Relaxed point defects in HgIn2Se4 (I-4)

Each is one defect in a periodic cell, named by the atoms that it adds and removes. Nearby atoms may have rearranged, and its site needn't be the most stable one. Unless it was free, the lattice is the bulk crystal's, which may come from another functional.

One In vacancy (Hg9In17Se36, net moment 1 μB), relaxed in r2SCAN+rVV10:
62
Lattice="0 0 11.5741 8.8155 8.8155 -5.787 -8.8155 8.8155 5.787" pbc="T T T"
Se 7.21 7.479 -4.17
Se 4.571 7.574 -1.566
In 2.837 3.038 -0.064
In 2.896 8.802 0.002
Hg 0.001 11.753 0.003
Hg 5.939 11.566 0.071
Se 0.835 2.072 1.419
Se -0.833 3.803 1.419
Se 4.171 4.491 1.64
Se 1.607 7.212 1.617
Se -1.633 10.404 1.644
Se 4.18 10.373 1.626
Se 1.634 13.102 1.644
In 5.772 8.693 2.826
In -0.009 8.804 2.917
In 0.011 14.702 2.917
Se -4.252 4.516 4.248
Se -1.552 7.142 4.193
Se 4.247 7.117 4.221
Se 1.566 10.458 4.185
Se -1.565 13.048 4.185
Se -1.098 1.785 4.265
Se 1.1 4.09 4.265
Se -4.343 10.414 4.322
Se 4.344 13.092 4.322
Hg 8.75 8.799 5.651
In -0.007 0.069 5.829
In -5.825 5.827 5.836
In 0.008 5.806 5.829
Hg -2.879 8.737 5.841
Hg 2.991 8.888 5.798
In 0.001 11.753 5.811
Hg -2.99 14.618 5.798
Hg 2.878 3.125 5.858
Se 1.325 7.474 7.346
Se -1.323 16.032 7.346
Se -4.623 7.487 7.435
Se -1.306 10.191 7.429
Se 4.646 10.2 7.427
Se 1.308 13.315 7.429
Se 1.397 1.505 7.48
Se -1.395 4.371 7.48
In 3.045 5.998 8.613
In -2.993 5.928 8.743
In -2.977 11.739 8.705
In 2.978 11.767 8.705
Se -1.435 1.54 9.773
Se 1.437 4.335 9.773
Se -7.262 7.549 9.98
Se -1.401 7.548 10.03
Se 1.366 10.123 9.951
Se -4.562 10.175 10.035
Se -1.364 13.383 9.951
Se 1.403 15.958 10.03
Hg 0.068 5.892 11.438
In -2.835 2.837 11.51
Hg -5.934 5.954 11.628
In -2.989 8.863 11.623
In -2.895 14.704 11.577
Se -4.191 7.203 13.222
Se -4.178 13.133 13.201
In -5.821 8.763 14.53
